Relaxed point defects in In2TiO5 (Pnma)

Each is one defect in a periodic cell, named by the atoms that it adds and removes. Nearby atoms may have rearranged, and its site needn't be the most stable one. Unless it was free, the lattice is the bulk crystal's, which may come from another functional.

Ti in place of one O atom (In32O79Ti17, charge +6), loosely relaxed in r2SCAN:
128
Lattice="7.2766 -7.0005 0 7.2766 7.0005 0 0 0 14.9553" pbc="T T T"
O 6.741 -5.759 0.01
O 6.73 -3.008 0.017
O 4.376 -0.873 0.639
O 11.616 -0.891 0.625
O 4.087 2.624 0.614
O 11.691 2.616 0.585
Ti 4.087 -2.575 1.175
In 8.397 -2.33 1.163
In 1.133 0.572 1.159
Ti 11.346 0.813 1.171
Ti 4.546 0.904 1.176
Ti 4.543 4.341 1.178
Ti 6.25 -4.392 1.309
In 7.85 0.949 1.315
In 7.858 4.301 1.312
O 7.872 -4.385 2.316
O 10.145 -2.577 2.308
O 2.876 0.822 2.308
O 9.937 0.855 2.275
O 9.948 4.395 2.273
O 5.494 -2.944 2.437
O 12.766 1.161 2.427
O 7.762 -0.867 2.632
O 5.597 0.917 2.627
O 5.591 4.341 2.63
O 7.768 6.114 2.627
O 7.784 2.628 2.697
In 9.732 -4.377 3.599
In 9.619 -0.922 3.753
In 2.346 -0.831 3.751
In 9.63 2.627 3.753
In 13.361 -0.897 3.921
In 6.088 -0.84 3.933
In 6.101 2.629 4.002
In 6.101 -4.37 4.181
O 8.971 -2.713 4.753
O 4.133 -0.851 4.815
O 11.408 -0.892 4.814
O 9.062 0.853 4.821
O 1.699 0.96 4.753
O 9.064 4.4 4.824
O 4.136 2.628 4.855
O 11.366 2.626 4.902
O 6.309 -2.559 5.199
O 13.588 0.817 5.194
O 6.371 0.875 5.254
O 6.372 4.386 5.251
In 4.341 -2.594 6.238
In 11.687 -2.633 6.24
In 11.62 0.85 6.237
In 4.411 0.89 6.243
Ti 8.12 -6.106 6.386
Ti 8.117 -2.643 6.387
Ti 8.079 0.868 6.384
Ti 8.075 4.389 6.384
O 7.586 -4.375 6.634
O 7.744 -0.893 6.75
O 7.762 2.628 6.781
O 7.742 6.148 6.754
O 9.791 -2.65 7.393
O 2.514 0.906 7.393
O 9.784 0.863 7.424
O 9.782 4.393 7.424
O 4.757 -0.869 7.531
O 12.033 -0.875 7.53
O 4.759 -4.372 7.56
O 4.766 2.629 7.551
O 6.839 -6.106 8.177
O 6.839 -2.638 8.172
O 6.782 0.869 8.153
O 6.782 4.386 8.155
Ti 6.447 -4.372 8.628
Ti 6.486 -0.887 8.601
Ti 6.49 2.627 8.604
Ti 6.483 6.143 8.602
In 2.93 -0.871 8.738
In 10.207 -0.875 8.737
In 10.184 2.629 8.715
In 2.948 2.629 8.763
O 8.233 -4.371 9.734
O 0.93 -0.881 9.679
O 8.207 -0.864 9.679
O 8.203 2.627 9.681
O 3.172 -2.631 10.088
O 10.451 -2.626 10.109
O 5.484 -0.886 10.134
O 12.759 -0.86 10.135
O 3.174 0.881 10.108
O 10.449 0.886 10.087
O 5.55 -4.373 10.206
O 5.504 2.628 10.155
In 8.501 -2.598 10.991
In 1.222 0.852 10.988
In 8.505 0.883 10.975
In 8.503 4.37 10.973
In 4.851 -2.603 11.314
In 4.926 0.861 11.262
In 12.125 0.856 11.316
In 4.925 4.395 11.264
O 6.779 -6.27 12.245
O 6.781 -2.479 12.247
O 1.888 -0.896 12.241
O 9.163 -0.853 12.244
O 6.826 0.905 12.257
O 9.107 2.628 12.292
O 6.826 4.351 12.258
O 8.888 -4.382 12.506
O 4.586 -4.375 12.699
O 4.509 2.628 12.693
O 11.825 -0.968 12.77
O 4.551 -0.781 12.766
In 6.76 -4.374 13.252
In 6.577 -0.796 13.637
In 6.731 2.628 13.587
In 6.579 6.051 13.637
Ti 2.857 -0.87 13.724
Ti 10.13 -0.888 13.73
Ti 3.036 2.622 13.742
Ti 10.158 2.625 13.739
O 3.177 -2.623 14.328
O 10.439 0.871 14.325
O 9.931 -2.676 14.428
O 2.674 0.914 14.434
O 8.363 5.878 14.845
O 8.353 -0.633 14.851
O 6.113 0.978 14.918
O 8.466 2.626 14.945
O 6.113 4.282 14.922

Ti in place of one O atom (In32O79Ti17, charge +3, atomic moments summing to 0.8 μB), loosely relaxed in r2SCAN:
128
Lattice="7.2766 -7.0005 0 7.2766 7.0005 0 0 0 14.9553" pbc="T T T"
O 6.095 -2.549 0.019
O 6.095 4.299 0.019
O 6.135 0.876 0.093
O 11.494 -0.867 0.585
O 11.495 2.621 0.585
O 3.901 -0.84 0.97
Ti 4.538 0.878 0.991
O 3.901 2.595 0.968
Ti 4.423 -2.625 1.112
Ti 11.701 -2.621 1.112
Ti 11.692 0.877 1.105
In 7.93 -2.55 1.164
In 8.096 0.877 1.168
In 7.931 4.301 1.163
In 7.759 -6.126 1.277
O 9.911 -2.369 2.104
O 9.911 4.121 2.104
O 10.028 0.876 2.204
O 7.657 -4.322 2.535
O 7.657 6.071 2.535
O 7.668 -0.798 2.564
O 12.767 0.874 2.607
O 7.668 2.55 2.565
O 5.334 -2.627 2.695
O 5.335 4.377 2.695
O 5.067 0.877 2.834
In 9.611 -4.051 3.342
In 2.333 -1.199 3.342
In 9.647 -0.799 3.572
In 9.648 2.55 3.572
In 6.005 -4.381 3.881
In 6.094 -0.945 3.917
In 13.282 -0.871 3.881
In 6.095 2.696 3.918
Ti 3.674 0.877 4.274
O 8.999 -2.521 4.73
O 9 4.27 4.731
O 1.856 0.874 4.784
O 8.989 0.875 4.761
O 11.362 2.581 4.849
O 4.083 -0.909 4.878
O 11.362 -0.833 4.85
O 4.083 2.659 4.88
O 6.426 -6.126 5.223
O 6.281 0.875 5.217
O 6.341 -2.659 5.257
O 6.342 4.409 5.258
In 4.382 -2.688 6.246
In 11.66 -2.563 6.248
In 11.692 0.874 6.218
Ti 8.108 -6.127 6.322
Ti 8.09 -2.599 6.325
Ti 8.093 4.347 6.327
Ti 8.147 0.874 6.359
O 7.911 -4.363 6.784
O 7.708 -0.845 6.801
In 4.796 0.875 6.791
O 7.707 2.593 6.801
O 7.909 6.11 6.785
O 9.795 -2.544 7.386
O 2.648 0.874 7.412
O 9.799 0.874 7.401
O 9.795 4.292 7.387
O 4.803 -4.421 7.541
O 12.081 -0.831 7.542
O 4.768 -1.056 7.647
O 4.768 2.805 7.648
O 6.864 -6.127 8.118
O 6.829 -2.653 8.17
O 6.533 0.873 8.171
O 6.83 4.399 8.172
Ti 6.512 -4.393 8.644
Ti 6.513 6.139 8.645
In 2.866 -0.903 8.708
Ti 6.565 -0.929 8.724
In 2.864 2.652 8.706
Ti 6.563 2.674 8.725
In 10.258 -0.867 8.757
In 10.258 2.616 8.757
O 8.211 -4.377 9.721
O 0.935 -0.874 9.722
O 8.251 -0.838 9.69
O 8.251 2.588 9.69
O 5.5 -4.371 10.15
O 3.187 -2.622 10.093
O 10.462 -2.629 10.092
O 3.208 0.875 10.087
O 10.486 0.875 10.098
O 5.587 -0.894 10.245
O 12.777 -0.882 10.15
O 5.585 2.641 10.247
In 8.542 -2.639 11.06
In 1.275 0.876 11.05
In 8.564 0.876 11.083
In 8.543 4.391 11.061
In 12.188 0.874 11.343
In 4.869 -2.619 11.371
In 4.866 0.874 11.382
In 4.868 4.367 11.371
O 9.145 -0.896 12.249
O 9.146 2.649 12.25
O 6.833 -6.126 12.285
O 9.153 -4.39 12.276
O 6.832 -2.66 12.302
O 1.878 -0.858 12.274
O 6.84 0.875 12.331
O 6.832 4.41 12.302
O 4.556 -4.381 12.701
O 11.831 -0.87 12.702
O 4.567 -0.873 12.76
O 4.566 2.624 12.76
In 6.599 -0.895 13.588
In 6.599 2.645 13.586
In 6.543 -4.38 13.655
In 6.541 6.128 13.655
Ti 2.808 -0.86 13.816
Ti 10.162 -0.884 13.769
Ti 2.807 2.614 13.817
Ti 10.164 2.637 13.769
O 3.125 -2.597 14.282
O 10.401 -2.65 14.283
O 3.251 0.877 14.322
O 10.317 0.876 14.285
O 8.373 -0.857 14.825
O 8.373 2.609 14.824
O 8.353 -4.407 14.884
O 1.076 -0.843 14.882
O 13.372 0.875 14.91

Ti in place of one O atom (In32O79Ti17, charge +5, atomic moments summing to 0.8 μB), loosely relaxed in r2SCAN:
128
Lattice="7.2766 -7.0005 0 7.2766 7.0005 0 0 0 14.9553" pbc="T T T"
O 6.633 -5.8 0.073
O 6.63 -2.944 0.072
O 11.591 -0.926 0.558
O 4.314 -0.824 0.557
O 4.084 2.624 0.604
O 11.682 2.625 0.705
Ti 4.13 -2.543 1.148
In 8.398 -2.349 1.115
In 1.123 0.6 1.113
Ti 11.405 0.794 1.149
Ti 4.542 0.911 1.176
Ti 4.541 4.338 1.176
In 7.88 0.945 1.313
In 7.88 4.306 1.311
Ti 6.22 -4.375 1.604
O 8.104 -4.374 2.009
O 9.969 4.409 2.25
O 10.175 -2.539 2.301
O 2.898 0.789 2.299
O 9.968 0.845 2.251
O 5.489 -2.759 2.459
O 12.766 1.009 2.458
O 7.774 -0.862 2.612
O 5.606 0.915 2.623
O 5.605 4.336 2.624
O 7.775 6.113 2.61
O 7.81 2.627 2.697
In 9.733 -4.376 3.551
In 9.615 -0.92 3.725
In 2.338 -0.828 3.723
In 9.693 2.628 3.702
In 6.058 -0.868 3.879
In 13.334 -0.881 3.878
In 6.111 2.625 3.985
In 6.22 -4.375 4.404
O 8.914 -2.728 4.716
O 1.638 0.976 4.717
O 11.384 -0.933 4.819
O 4.107 -0.815 4.819
O 9.104 0.87 4.825
O 4.135 2.626 4.832
O 9.103 4.383 4.825
O 11.4 2.626 4.911
O 6.392 0.864 5.242
O 6.391 4.388 5.242
O 6.276 -2.462 5.279
O 13.554 0.712 5.279
In 4.297 -2.575 6.231
In 11.7 -2.641 6.237
In 11.573 0.826 6.229
In 4.424 0.893 6.237
Ti 8.116 -6.121 6.383
Ti 8.114 -2.633 6.382
Ti 8.077 0.874 6.359
Ti 8.076 4.377 6.359
O 7.515 -4.377 6.52
O 7.817 -0.881 6.79
O 7.774 2.625 6.808
O 7.818 6.13 6.793
O 9.785 -2.679 7.377
O 2.51 0.93 7.378
O 9.779 0.872 7.443
O 9.779 4.38 7.443
O 4.742 -0.862 7.544
O 12.018 -0.886 7.544
O 4.771 2.626 7.542
O 4.753 -4.374 7.555
O 6.754 0.862 8.146
O 6.753 4.388 8.147
O 6.853 -6.102 8.154
O 6.854 -2.649 8.153
Ti 6.423 -4.375 8.616
Ti 6.485 -0.895 8.601
Ti 6.504 2.625 8.612
Ti 6.483 6.145 8.603
In 2.908 -0.868 8.735
In 10.186 -0.879 8.735
In 10.192 2.626 8.734
In 2.954 2.627 8.769
O 8.224 -4.375 9.726
O 0.923 -0.874 9.687
O 8.2 -0.874 9.686
O 8.198 2.625 9.691
O 3.168 -2.627 10.101
O 10.447 -2.627 10.108
O 5.499 -0.902 10.138
O 12.774 -0.848 10.14
O 3.171 0.88 10.108
O 10.446 0.88 10.101
O 5.525 -4.375 10.186
O 5.497 2.626 10.151
In 8.488 -2.617 11.014
In 1.212 0.869 11.016
In 8.502 0.871 10.991
In 8.501 4.38 10.992
In 4.851 -2.611 11.333
In 4.928 0.851 11.264
In 12.127 0.862 11.336
In 4.927 4.4 11.265
O 1.897 -0.886 12.233
O 9.172 -0.864 12.234
O 6.772 -6.242 12.277
O 6.771 -2.507 12.275
O 6.823 0.89 12.27
O 9.091 2.625 12.288
O 6.822 4.361 12.27
O 8.875 -4.375 12.498
O 4.571 -4.374 12.698
O 4.549 -0.779 12.75
O 4.509 2.625 12.682
O 11.825 -0.972 12.751
In 6.706 -4.373 13.398
In 6.724 2.625 13.59
Ti 2.859 -0.867 13.73
Ti 10.132 -0.885 13.732
In 6.553 -0.829 13.678
Ti 3.023 2.625 13.721
Ti 10.141 2.625 13.738
In 6.553 6.08 13.677
O 3.206 -2.631 14.295
O 10.483 0.88 14.294
O 9.915 -2.681 14.398
O 2.64 0.93 14.396
O 8.38 -0.619 14.833
O 8.379 5.871 14.832
O 6.13 0.974 14.929
O 8.474 2.625 14.939
O 6.13 4.276 14.929

Ti in place of one In atom (In31O80Ti17, charge +1), loosely relaxed in r2SCAN:
128
Lattice="7.2766 -7.0005 0 7.2766 7.0005 0 0 0 14.9553" pbc="T T T"
O 6.146 -2.614 0.073
O 6.166 0.845 0.06
O 13.423 0.863 0.073
O 6.167 4.405 0.06
O 4.267 2.624 0.589
O 11.417 2.625 0.713
O 4.096 -0.853 0.758
O 11.368 -0.9 0.764
Ti 4.438 -2.621 1.161
Ti 11.732 -2.645 1.163
Ti 4.451 0.893 1.165
Ti 11.717 0.87 1.16
In 8.031 -6.103 1.255
In 8.028 -2.649 1.254
In 8.009 0.866 1.259
In 8.01 4.384 1.26
O 9.99 0.867 2.236
O 9.991 4.385 2.237
O 10.029 -2.819 2.325
O 2.753 1.066 2.325
O 7.778 -0.932 2.647
O 7.742 2.625 2.617
O 7.776 6.182 2.647
O 7.801 -4.376 2.699
O 5.421 -2.631 2.702
O 5.473 0.857 2.675
O 12.697 0.88 2.702
O 5.472 4.392 2.676
In 9.697 -0.905 3.563
In 2.418 -0.844 3.566
In 9.675 2.625 3.574
Ti 9.622 -4.372 3.662
In 6.035 -4.376 3.894
In 6.041 -0.878 3.891
In 13.317 -0.873 3.891
In 6.029 2.624 3.864
O 9.005 -2.853 4.724
O 1.729 1.103 4.723
O 3.991 2.625 4.705
O 11.35 -0.91 4.846
O 4.074 -0.842 4.846
O 9.048 0.854 4.771
O 9.047 4.395 4.77
O 11.365 2.624 4.856
O 6.333 0.897 5.236
O 6.333 4.352 5.237
O 6.344 -2.621 5.252
O 13.62 0.87 5.253
In 4.355 -2.629 6.225
In 11.668 -2.62 6.236
In 4.392 0.869 6.235
In 11.631 0.877 6.225
Ti 8.049 -6.1 6.322
Ti 8.047 -2.651 6.324
Ti 8.079 0.876 6.305
Ti 8.079 4.376 6.305
O 7.819 -0.889 6.741
O 7.82 6.139 6.74
O 7.81 2.625 6.79
O 7.757 -4.377 6.86
O 9.787 -2.629 7.36
O 2.511 0.878 7.36
O 9.787 0.879 7.411
O 9.787 4.372 7.411
O 4.756 -4.376 7.545
O 4.749 -0.885 7.538
O 12.025 -0.866 7.538
O 4.747 2.624 7.485
O 6.752 -6.137 8.142
O 6.752 -2.616 8.141
O 6.732 0.867 8.122
O 6.733 4.381 8.121
Ti 6.479 -4.377 8.637
Ti 6.477 -0.876 8.647
Ti 6.512 2.624 8.628
Ti 6.476 6.123 8.648
In 2.904 -0.878 8.72
In 10.18 -0.871 8.719
In 2.913 2.625 8.714
In 10.193 2.626 8.738
O 8.207 -4.376 9.694
O 0.923 -0.88 9.694
O 8.2 -0.87 9.694
O 8.195 2.625 9.696
O 3.184 -2.624 10.105
O 10.459 -2.621 10.077
O 3.184 0.872 10.077
O 10.461 0.875 10.105
O 5.491 2.625 10.136
O 5.508 -4.375 10.179
O 5.503 -0.879 10.177
O 12.78 -0.872 10.178
In 8.522 -2.628 11.056
In 1.247 0.878 11.056
In 8.527 0.875 11.069
In 8.528 4.376 11.068
In 4.877 -2.628 11.383
In 4.886 0.877 11.357
In 12.153 0.878 11.385
In 4.885 4.373 11.358
O 6.823 -6.124 12.33
O 9.151 -4.375 12.258
O 6.823 -2.625 12.33
O 1.855 -0.869 12.27
O 9.134 -0.881 12.269
O 6.821 0.884 12.323
O 9.16 2.625 12.257
O 6.822 4.366 12.323
O 4.566 -4.374 12.743
O 4.561 -0.859 12.741
O 11.839 -0.893 12.741
O 4.558 2.624 12.713
In 6.544 -4.374 13.707
In 6.572 -0.877 13.69
In 6.532 2.625 13.718
In 6.574 6.128 13.688
Ti 2.847 -0.87 13.8
Ti 10.123 -0.883 13.801
Ti 2.869 2.623 13.784
Ti 10.115 2.624 13.807
O 3.129 -2.62 14.281
O 10.357 -2.634 14.32
O 3.077 0.881 14.321
O 10.411 0.867 14.279
O 8.378 -4.375 14.908
O 1.126 -0.867 14.913
O 8.404 -0.884 14.912
O 8.391 2.625 14.887

In in place of one O atom (In33O79Ti16, charge +1), loosely relaxed in r2SCAN:
128
Lattice="7.2766 -7.0005 0 7.2766 7.0005 0 0 0 14.9553" pbc="T T T"
O 6.163 -2.534 0.004
O 6.124 0.92 0.046
O 6.122 4.331 0.053
O 11.327 -0.984 0.625
O 4.079 -0.774 0.619
O 4.081 2.624 0.564
In 8.245 -2.498 0.935
In 0.969 0.758 0.948
O 11.811 2.622 0.992
Ti 4.385 -2.521 1.147
Ti 11.651 0.763 1.129
Ti 11.746 -2.678 1.155
Ti 4.469 0.925 1.157
In 7.968 0.911 1.281
In 7.975 4.34 1.283
In 6.5 -4.409 2.222
O 9.972 -2.718 2.244
O 9.98 0.875 2.201
O 9.989 4.374 2.205
O 2.723 0.949 2.255
O 5.371 -2.384 2.641
O 7.766 -0.851 2.577
O 12.639 0.622 2.629
O 7.764 6.082 2.592
O 5.451 0.926 2.678
O 7.771 2.627 2.658
O 5.426 4.32 2.687
In 9.671 -4.379 3.649
In 9.642 -0.908 3.579
In 2.367 -0.848 3.585
In 9.764 2.622 3.569
In 13.329 -0.913 3.903
In 6.056 -0.838 3.9
In 6.063 2.624 3.922
In 6.266 -4.363 4.752
O 8.922 -2.663 4.764
O 11.318 -0.98 4.846
O 4.044 -0.77 4.847
O 1.64 0.912 4.76
O 9.108 0.872 4.801
O 9.11 4.373 4.804
O 4.11 2.622 4.874
O 11.346 2.627 4.98
O 6.388 0.885 5.254
O 6.387 4.364 5.254
O 6.272 -2.317 5.481
O 13.545 0.577 5.475
In 4.24 -2.538 6.216
In 11.519 0.791 6.214
In 11.679 -2.643 6.254
In 4.403 0.891 6.256
Ti 8.087 0.897 6.313
Ti 8.09 4.355 6.315
Ti 8.09 -6.181 6.403
Ti 8.094 -2.565 6.405
O 7.59 -4.373 6.603
O 7.805 2.625 6.836
O 7.93 -0.823 6.897
O 7.917 6.077 6.888
O 9.783 -2.678 7.402
O 2.503 0.927 7.401
O 4.791 -4.371 7.535
O 9.789 0.91 7.458
O 4.759 2.626 7.546
O 9.787 4.347 7.461
O 4.718 -0.854 7.582
O 11.995 -0.895 7.579
O 6.696 0.875 8.138
O 6.698 4.377 8.141
O 6.837 -6.128 8.186
O 6.839 -2.615 8.187
Ti 6.452 -4.371 8.603
Ti 6.466 -0.871 8.637
Ti 6.505 2.625 8.641
Ti 6.465 6.126 8.632
In 2.88 -0.881 8.736
In 10.155 -0.866 8.733
In 2.948 2.625 8.77
In 10.239 2.627 8.756
O 8.213 -4.374 9.656
O 8.196 -0.848 9.701
O 8.198 2.626 9.692
O 8.197 6.102 9.7
O 5.495 -4.373 10.147
O 3.187 -2.632 10.113
O 10.462 -2.601 10.077
O 3.187 0.852 10.077
O 10.464 0.885 10.111
O 5.523 -0.88 10.186
O 12.801 -0.868 10.182
O 5.487 2.626 10.163
In 8.507 -2.621 11.021
In 1.231 0.871 11.018
In 8.504 0.874 11.023
In 8.503 4.38 11.024
In 4.878 0.878 11.336
In 12.168 0.879 11.35
In 4.879 4.373 11.335
In 4.89 -2.627 11.352
O 9.217 -4.379 12.116
O 1.883 -0.915 12.228
O 9.159 -0.835 12.219
O 9.089 2.627 12.238
O 6.824 -6.133 12.288
O 6.822 -2.616 12.292
O 6.811 0.886 12.302
O 6.811 4.365 12.305
O 11.832 -0.904 12.71
O 4.555 -0.846 12.715
O 4.576 2.625 12.719
O 11.814 2.626 12.687
In 6.547 6.088 13.65
In 6.487 -4.376 13.673
Ti 2.876 -0.92 13.748
In 6.544 -0.838 13.652
Ti 10.153 -0.829 13.737
Ti 2.847 2.623 13.68
In 6.569 2.625 13.663
Ti 10.07 2.628 13.737
O 10.138 -2.602 14.21
O 2.859 0.853 14.231
O 3.226 -2.693 14.31
O 10.5 0.946 14.303
O 8.366 -4.362 14.696
O 1.122 -1.052 14.817
O 8.399 -0.692 14.806
O 13.411 0.775 14.937
O 8.402 2.628 14.88

In in place of one O atom (In33O79Ti16, charge +3), loosely relaxed in r2SCAN:
128
Lattice="7.2766 -7.0005 0 7.2766 7.0005 0 0 0 14.9553" pbc="T T T"
O 6.116 0.96 0.038
O 6.115 4.292 0.038
O 6.29 -2.631 0.114
O 13.566 0.887 0.115
O 8.296 -4.371 0.286
O 11.441 -0.974 0.586
O 4.161 -0.769 0.585
O 4.064 2.628 0.593
O 11.7 2.628 0.902
In 8.362 -2.33 0.984
In 1.082 0.587 0.986
Ti 11.772 -2.674 1.178
Ti 4.277 -2.51 1.177
Ti 11.562 0.768 1.179
Ti 4.496 0.929 1.177
In 7.943 0.948 1.293
In 7.94 4.307 1.293
In 6.442 -4.368 1.808
O 9.96 0.853 2.212
O 9.956 4.4 2.212
O 10.03 -2.668 2.284
O 2.753 0.921 2.283
O 7.777 -0.856 2.578
O 7.776 6.109 2.579
O 5.318 -2.442 2.653
O 12.599 0.7 2.656
O 5.485 0.936 2.678
O 7.793 2.627 2.68
O 5.485 4.317 2.678
In 9.768 2.625 3.603
In 9.751 -4.375 3.652
In 9.635 -0.903 3.658
In 2.357 -0.846 3.658
In 13.32 -0.9 3.885
In 6.044 -0.849 3.884
In 6.106 2.625 3.97
In 6.313 -4.375 4.484
O 8.937 -2.694 4.747
O 1.66 0.944 4.747
O 9.136 0.895 4.817
O 9.136 4.354 4.816
O 11.346 -0.969 4.865
O 4.07 -0.781 4.864
O 4.152 2.625 4.894
O 11.454 2.626 4.892
O 6.406 0.869 5.249
O 6.406 4.381 5.249
O 6.296 -2.439 5.34
O 13.572 0.689 5.341
In 4.291 -2.57 6.211
In 11.566 0.821 6.21
In 11.712 -2.635 6.273
In 4.435 0.883 6.272
Ti 8.102 0.888 6.336
Ti 8.103 4.358 6.335
Ti 8.117 -6.152 6.402
Ti 8.119 -2.601 6.402
O 7.566 -4.376 6.527
O 7.851 -0.852 6.821
O 7.786 2.624 6.831
O 7.85 6.1 6.82
O 9.792 -2.671 7.405
O 2.513 0.919 7.404
O 4.777 -4.375 7.543
O 9.794 0.885 7.452
O 9.794 4.364 7.451
O 4.749 -0.875 7.572
O 12.024 -0.875 7.57
O 4.771 2.624 7.57
O 6.866 -6.111 8.165
O 6.867 -2.64 8.165
O 6.732 0.865 8.158
O 6.731 4.383 8.158
Ti 6.445 -4.375 8.611
Ti 6.493 -0.889 8.634
Ti 6.515 2.624 8.644
Ti 6.491 6.137 8.631
In 2.917 -0.883 8.757
In 10.195 -0.868 8.758
In 2.948 2.625 8.779
In 10.227 2.625 8.755
O 8.226 -4.375 9.715
O 0.931 -0.886 9.697
O 8.21 -0.863 9.699
O 8.21 2.626 9.7
O 3.195 -2.634 10.118
O 10.459 -2.626 10.113
O 3.182 0.876 10.113
O 10.473 0.886 10.117
O 5.523 -4.373 10.168
O 5.52 -0.899 10.174
O 12.797 -0.85 10.172
O 5.511 2.625 10.185
In 8.503 -2.62 11.045
In 1.226 0.873 11.045
In 8.512 0.878 11.025
In 8.511 4.375 11.024
In 4.909 0.868 11.313
In 4.91 4.384 11.312
In 4.89 -2.632 11.367
In 12.168 0.885 11.366
O 1.911 -0.907 12.206
O 9.189 -0.84 12.206
O 6.813 -6.19 12.331
O 6.812 -2.558 12.33
O 6.815 0.901 12.308
O 9.138 2.626 12.255
O 6.815 4.352 12.309
O 8.942 -4.373 12.4
O 4.606 -4.374 12.722
O 11.844 -0.938 12.73
O 4.566 -0.809 12.731
O 4.476 2.626 12.734
In 6.687 -4.373 13.594
In 6.62 2.626 13.642
Ti 2.883 -0.914 13.716
In 6.517 -0.834 13.704
Ti 10.163 -0.827 13.715
Ti 10.133 2.628 13.746
In 6.515 6.087 13.705
Ti 2.9 2.63 13.772
O 3.245 -2.66 14.286
O 10.015 -2.598 14.308
O 2.735 0.858 14.307
O 10.525 0.917 14.288
O 8.39 -0.596 14.782
O 8.388 5.853 14.783
O 8.442 2.627 14.894

In in place of one O atom (In33O79Ti16, charge +5), loosely relaxed in r2SCAN:
128
Lattice="7.2766 -7.0005 0 7.2766 7.0005 0 0 0 14.9553" pbc="T T T"
O 8.466 2.624 0.006
O 4.326 -0.855 0.622
O 11.608 -0.894 0.62
O 4.099 2.625 0.625
O 11.448 2.626 0.697
In 8.448 -2.351 1.138
In 1.168 0.603 1.139
In 6.223 -4.372 1.238
Ti 4.026 -2.54 1.23
Ti 11.309 0.792 1.228
Ti 4.552 0.903 1.179
Ti 4.555 4.348 1.178
In 7.826 0.928 1.332
In 7.825 4.321 1.332
O 8.077 -4.373 2.162
O 10.205 -2.534 2.328
O 2.924 0.787 2.329
O 9.876 0.811 2.295
O 9.871 4.441 2.298
O 5.394 -2.812 2.547
O 12.674 1.067 2.547
O 7.755 -0.915 2.627
O 5.636 0.901 2.614
O 5.639 4.349 2.613
O 7.754 6.167 2.626
O 7.777 2.625 2.704
In 9.74 -4.375 3.573
In 9.6 -0.929 3.764
In 2.32 -0.819 3.766
In 9.602 2.626 3.757
In 6.048 -0.904 3.889
In 13.326 -0.844 3.889
In 6.099 2.625 4.005
In 5.995 -4.374 4.155
O 8.965 -2.728 4.756
O 4.115 -0.866 4.834
O 11.393 -0.882 4.833
O 9.046 0.848 4.828
O 1.687 0.981 4.757
O 4.137 2.625 4.846
O 9.044 4.404 4.83
O 11.309 2.627 4.936
O 6.307 -2.603 5.231
O 6.36 0.841 5.239
O 13.583 0.855 5.231
O 6.36 4.41 5.239
In 11.69 -2.628 6.237
In 4.413 0.88 6.238
In 4.333 -2.593 6.263
In 11.609 0.846 6.263
Ti 8.107 -6.102 6.383
Ti 8.109 -2.647 6.382
Ti 8.056 0.862 6.379
Ti 8.055 4.392 6.381
O 7.65 -4.374 6.745
O 7.752 -0.9 6.766
O 7.742 2.626 6.759
O 7.75 6.153 6.767
O 9.795 -2.64 7.39
O 2.518 0.892 7.39
O 9.77 0.868 7.431
O 9.769 4.387 7.431
O 4.754 -0.869 7.538
O 12.03 -0.878 7.537
O 4.764 2.626 7.545
O 4.758 -4.372 7.565
O 6.767 0.873 8.141
O 6.765 4.38 8.142
O 6.804 -6.118 8.187
O 6.807 -2.629 8.186
Ti 6.454 -4.373 8.639
Ti 6.487 -0.883 8.618
Ti 6.49 2.626 8.612
Ti 6.484 6.136 8.618
In 2.93 -0.873 8.736
In 10.207 -0.874 8.735
In 2.942 2.626 8.741
In 10.184 2.628 8.722
O 8.238 -4.374 9.722
O 0.934 -0.894 9.676
O 8.212 -0.852 9.676
O 8.204 2.627 9.686
O 3.174 -2.631 10.091
O 10.467 -2.632 10.101
O 5.475 -0.88 10.136
O 12.75 -0.867 10.136
O 3.191 0.885 10.101
O 10.452 0.887 10.09
O 5.537 -4.373 10.205
O 5.513 2.627 10.163
In 8.524 -2.594 10.975
In 1.246 0.847 10.975
In 8.52 0.887 10.998
In 8.518 4.367 10.998
In 4.847 -2.606 11.326
In 4.939 0.855 11.278
In 12.124 0.86 11.327
In 4.938 4.398 11.278
O 6.797 -6.261 12.177
O 6.797 -2.486 12.176
O 1.906 -0.887 12.24
O 9.184 -0.861 12.239
O 6.841 0.887 12.27
O 9.113 2.626 12.312
O 6.84 4.366 12.27
O 8.927 -4.375 12.483
O 4.604 -4.373 12.722
O 4.539 2.626 12.695
O 11.846 -0.961 12.764
O 4.569 -0.788 12.764
In 6.8 -4.373 13.208
In 6.756 2.625 13.592
Ti 2.874 -0.87 13.733
Ti 10.151 -0.881 13.733
In 6.602 -0.846 13.657
Ti 3.059 2.623 13.735
In 6.602 6.099 13.658
Ti 10.163 2.625 13.784
O 3.204 -2.612 14.309
O 10.484 0.862 14.309
O 9.965 -2.679 14.42
O 2.688 0.927 14.422
O 6.768 -5.877 14.836
O 6.77 -2.869 14.835
O 8.411 -0.613 14.859
O 6.12 0.956 14.911
O 6.121 4.294 14.909
O 8.409 5.865 14.859
